Relaxed structures: P63mc CdS(0001)B on Fm-3m PbS(111)

4 cells of CdS(0001)B on 4 of PbS(111), with [11-20] along [01-1]; the film is strained by +1.3% and +1.3% in the plane and −1.3% along its normal. The learned potential PET-MAD placed the film on the substrate, for up to three pairs of terminations. DFT then relaxed up to 6 Å on each side of the interface, with the rest of the substrate held and the rest of the film rigid, and the same atoms of each slab alone.

The interface (28 Cd, 28 Pb and 56 S atoms), relaxed in r2SCAN+rVV10:
112
Lattice="4.2033 7.2804 0 -8.4066 0 0 0 0 60.48" pbc="T T F"
Pb -2.098 6.238 7.45
Pb 2.106 6.238 7.45
S -4.202 5.035 8.762
S 0.001 5.035 8.762
S -6.309 1.086 8.969
S -2.106 1.086 8.969
Pb -4.207 0.047 10.602
Pb -0.003 0.047 10.602
Pb -6.3 3.638 10.608
Pb -2.097 3.638 10.608
S -4.202 2.513 12.275
S 0.001 2.513 12.275
S -2.103 5.988 12.371
S 2.101 5.988 12.371
Pb -6.305 1.213 14.054
Pb -2.102 1.213 14.054
Pb -4.203 4.854 14.054
Pb 0 4.854 14.054
S -4.203 0 15.77
S 0 0 15.77
S -2.102 3.64 15.77
S 2.102 3.64 15.77
Pb -4.203 2.427 17.486
Pb 0 2.427 17.486
Pb -2.102 6.067 17.486
Pb 2.102 6.067 17.486
S -6.305 1.213 19.202
S -2.102 1.213 19.202
S -4.203 4.854 19.202
S 0 4.854 19.202
Pb -4.203 0 20.918
Pb 0 0 20.918
Pb -2.102 3.64 20.918
Pb 2.102 3.64 20.918
S -4.203 2.427 22.634
S 0 2.427 22.634
S -2.102 6.067 22.634
S 2.102 6.067 22.634
Pb -6.305 1.213 24.35
Pb -2.102 1.213 24.35
Pb -4.203 4.854 24.35
Pb 0 4.854 24.35
S -4.192 7.231 26.037
S -4.194 0.026 26.081
S -2.195 3.638 26.107
S -6.254 3.655 26.071
Pb -4.177 2.398 27.734
Pb -0.004 2.385 27.82
Pb -2.078 6.11 27.803
Pb 2.082 6.087 27.755
S 0.036 4.792 29.43
S -2.034 1.242 29.519
S -4.176 4.914 29.503
S -6.543 1.149 29.626
Cd 4.061 7.222 30.834
Pb -6.331 3.578 30.962
Pb -2.043 3.656 30.968
S -2.07 6.224 32.847
S 2.364 6.281 32.824
S -4.123 2.594 33.007
S 0.094 2.609 32.985
Cd 0.108 5.15 33.698
Cd -6.194 1.295 33.8
Cd -2.045 1.343 33.819
Cd -4.067 5.006 33.883
S -6.171 1.409 36.336
S -1.966 1.411 36.345
S 0.144 5.069 36.258
S -4.067 5.054 36.393
Cd -4.067 2.627 37.107
Cd 0.136 2.627 37.107
Cd -1.965 6.268 37.107
Cd 2.238 6.268 37.107
S -4.067 2.627 39.655
S 0.136 2.627 39.655
S -1.965 6.267 39.655
S 2.238 6.267 39.655
Cd -6.169 1.414 40.442
Cd -1.966 1.414 40.442
Cd -4.067 5.054 40.442
Cd 0.136 5.054 40.442
S -6.169 1.414 42.99
S -1.965 1.414 42.99
S -4.067 5.054 42.99
S 0.136 5.054 42.99
Cd -4.067 2.627 43.778
Cd 0.136 2.627 43.778
Cd -1.965 6.268 43.778
Cd 2.238 6.268 43.778
S -4.067 2.627 46.326
S 0.136 2.627 46.326
S -1.965 6.267 46.326
S 2.238 6.267 46.326
Cd -6.169 1.414 47.113
Cd -1.966 1.414 47.113
Cd -4.067 5.054 47.113
Cd 0.136 5.054 47.113
S 0.133 5.058 49.606
S -6.188 1.406 49.67
S -1.952 1.408 49.67
S -4.067 5.081 49.671
Cd -4.07 2.634 50.381
Cd 0.135 2.692 50.493
Cd -1.911 6.241 50.505
Cd 2.184 6.239 50.496
Cd -1.842 1.347 53.044
Cd -6.308 1.352 53.044
S -4.073 2.64 52.966
S 0.126 2.814 53.013
S -1.821 6.19 53.026
S 2.078 6.189 53.017
Cd -4.076 5.218 53.052

The strained slab of P63mc CdS(0001)B alone (28 Cd and 28 S atoms), relaxed in r2SCAN+rVV10:
56
Lattice="4.2033 7.2804 0 -8.4066 0 0 0 0 34.56" pbc="T T F"
Cd -8.265 0.202 6.742
S -4.063 2.627 7.515
S 0.141 2.526 7.687
S -2.049 6.318 7.686
S 2.33 6.319 7.682
Cd 0.145 5.057 8.304
Cd -5.99 1.513 8.597
Cd -2.131 1.517 8.596
Cd -4.06 4.855 8.596
S 0.144 5.054 10.892
S -6.156 1.417 11.101
S -1.962 1.417 11.1
S -4.059 5.049 11.1
Cd -4.06 2.627 11.823
Cd 0.144 2.627 11.823
Cd -1.958 6.268 11.823
Cd 2.245 6.268 11.823
S -4.059 2.627 14.371
S 0.144 2.627 14.371
S -1.958 6.267 14.371
S 2.245 6.267 14.371
Cd -6.161 1.414 15.159
Cd -1.958 1.414 15.159
Cd -4.06 5.054 15.159
Cd 0.144 5.054 15.159
S -6.161 1.414 17.706
S -1.958 1.414 17.706
S -4.06 5.054 17.706
S 0.144 5.054 17.706
Cd -4.06 2.627 18.494
Cd 0.144 2.627 18.494
Cd -1.958 6.268 18.494
Cd 2.245 6.268 18.494
S -4.059 2.627 21.042
S 0.144 2.627 21.042
S -1.958 6.267 21.042
S 2.245 6.267 21.042
Cd -6.161 1.414 21.83
Cd -1.958 1.414 21.83
Cd -4.06 5.054 21.83
Cd 0.144 5.054 21.83
S 0.141 5.058 24.323
S -6.18 1.406 24.387
S -1.944 1.408 24.387
S -4.059 5.081 24.387
Cd -4.063 2.634 25.097
Cd 0.143 2.692 25.21
Cd -1.904 6.241 25.222
Cd 2.191 6.239 25.212
S -4.065 2.64 27.682
S 0.134 2.814 27.73
S -1.814 6.19 27.742
S 2.085 6.189 27.734
Cd -1.834 1.347 27.761
Cd -6.301 1.352 27.761
Cd -4.069 5.218 27.769

The interface (28 Cd, 28 Pb and 56 S atoms), relaxed in r2SCAN+rVV10:
112
Lattice="4.2033 7.2804 0 -8.4066 0 0 0 0 61.44" pbc="T T F"
Pb -2.098 6.238 6.553
Pb 2.106 6.238 6.553
S -4.202 5.035 7.864
S 0.001 5.035 7.864
S -6.309 1.086 8.072
S -2.106 1.086 8.072
Pb -4.207 0.047 9.704
Pb -0.003 0.047 9.704
Pb -6.3 3.638 9.71
Pb -2.097 3.638 9.71
S -4.202 2.513 11.378
S 0.001 2.513 11.378
S -2.103 5.988 11.473
S 2.101 5.988 11.473
Pb -6.305 1.213 13.157
Pb -2.102 1.213 13.157
Pb -4.203 4.854 13.157
Pb 0 4.854 13.157
S -4.203 0 14.873
S 0 0 14.873
S -2.102 3.64 14.873
S 2.102 3.64 14.873
Pb -4.203 2.427 16.589
Pb 0 2.427 16.589
Pb -2.102 6.067 16.589
Pb 2.102 6.067 16.589
S -6.305 1.213 18.305
S -2.102 1.213 18.305
S -4.203 4.854 18.305
S 0 4.854 18.305
Pb -4.203 0 20.021
Pb 0 0 20.021
Pb -2.102 3.64 20.021
Pb 2.102 3.64 20.021
S -4.203 2.427 21.737
S 0 2.427 21.737
S -2.102 6.067 21.737
S 2.102 6.067 21.737
Pb -6.305 1.213 23.453
Pb -2.102 1.213 23.453
Pb -4.203 4.854 23.453
Pb 0 4.854 23.453
S 2.095 3.695 25.099
S -2.107 3.728 25.155
S -4.202 7.225 25.18
S 0.003 7.223 25.18
Pb -4.223 2.356 26.917
Pb 0.012 2.357 26.916
Pb -2.092 6.061 26.86
Pb 2.113 6.083 26.858
S -2.116 1.257 28.482
S -6.316 1.342 28.611
S -4.186 4.754 28.631
S -0.014 4.758 28.631
Pb -2.097 3.488 29.93
Pb -6.304 3.578 29.972
S -4.239 2.216 32.347
S 0.049 2.213 32.335
S -2.094 5.944 32.302
Cd -6.299 1.011 33.247
Cd -2.093 1.426 33.271
Cd -3.814 4.474 33.279
Cd -0.377 4.467 33.277
S -6.288 1.041 35.807
S -2.085 1.032 35.769
S -4.192 4.685 35.769
S 0.023 4.684 35.764
Cd -4.199 2.247 36.576
Cd 0.026 2.248 36.576
Cd -2.086 5.907 36.578
Cd 2.116 5.892 36.58
S -4.183 2.255 39.112
S 0.02 2.255 39.112
S -2.082 5.896 39.112
S 2.122 5.896 39.112
Cd -6.285 1.042 39.9
Cd -2.082 1.042 39.9
Cd -4.183 4.682 39.9
Cd 0.02 4.682 39.9
S -6.285 1.042 42.447
S -2.082 1.042 42.447
S -4.183 4.682 42.447
S 0.02 4.682 42.447
Cd -4.183 2.255 43.235
Cd 0.02 2.255 43.235
Cd -2.082 5.896 43.235
Cd 2.122 5.896 43.235
S -4.183 2.255 45.783
S 0.02 2.255 45.783
S -2.082 5.896 45.783
S 2.122 5.896 45.783
Cd -6.285 1.042 46.571
Cd -2.082 1.042 46.571
Cd -4.183 4.682 46.571
Cd 0.02 4.682 46.571
S -6.285 1.042 49.119
S -2.082 1.042 49.119
S -4.183 4.682 49.119
S 0.02 4.682 49.119
Cd -4.153 2.272 49.792
Cd -0.01 2.272 49.791
Cd -2.083 5.861 49.795
Cd 2.121 5.894 50.215
S -4.191 2.25 52.316
S 0.036 2.253 52.312
S -2.072 5.918 52.314
Cd -6.283 1.051 52.401
S 2.128 5.899 52.862
Cd -2.075 1.305 53.415
Cd -3.948 4.559 53.41
Cd -0.19 4.561 53.412
S -2.068 3.474 54.882

The strained slab of P63mc CdS(0001)B alone (28 Cd and 28 S atoms), relaxed in r2SCAN+rVV10:
56
Lattice="4.2033 7.2804 0 -8.4066 0 0 0 0 35.84" pbc="T T F"
S -4.24 2.231 6.633
S 0.076 2.233 6.632
S -2.081 5.971 6.631
Cd -6.284 1.053 7.584
Cd -2.081 1.545 7.585
Cd -3.754 4.444 7.582
Cd -0.407 4.446 7.584
S -6.283 1.05 10.138
S -2.079 1.041 10.07
S -4.188 4.694 10.07
S 0.03 4.695 10.07
Cd -4.19 2.258 10.88
Cd 0.028 2.258 10.88
Cd -2.081 5.911 10.88
Cd 2.123 5.902 10.883
S -4.175 2.262 13.415
S 0.028 2.262 13.415
S -2.073 5.902 13.415
S 2.13 5.902 13.415
Cd -6.276 1.049 14.203
Cd -2.073 1.049 14.203
Cd -4.175 4.689 14.203
Cd 0.029 4.689 14.203
S -6.277 1.048 16.751
S -2.073 1.048 16.751
S -4.175 4.689 16.751
S 0.028 4.689 16.751
Cd -4.175 2.262 17.539
Cd 0.028 2.262 17.539
Cd -2.073 5.902 17.539
Cd 2.13 5.902 17.539
S -4.175 2.262 20.087
S 0.028 2.262 20.087
S -2.073 5.902 20.087
S 2.13 5.902 20.087
Cd -6.276 1.049 20.874
Cd -2.073 1.049 20.874
Cd -4.175 4.689 20.874
Cd 0.029 4.689 20.874
S -6.277 1.048 23.422
S -2.073 1.048 23.422
S -4.175 4.689 23.422
S 0.028 4.689 23.422
Cd -4.144 2.279 24.096
Cd -0.002 2.278 24.095
Cd -2.075 5.868 24.099
Cd 2.129 5.9 24.518
S -4.183 2.257 26.62
S 0.044 2.26 26.616
S -2.064 5.924 26.618
Cd -6.274 1.057 26.705
S 2.136 5.905 27.166
Cd -2.067 1.312 27.719
Cd -3.939 4.565 27.714
Cd -0.181 4.568 27.715
S -2.06 3.48 29.185
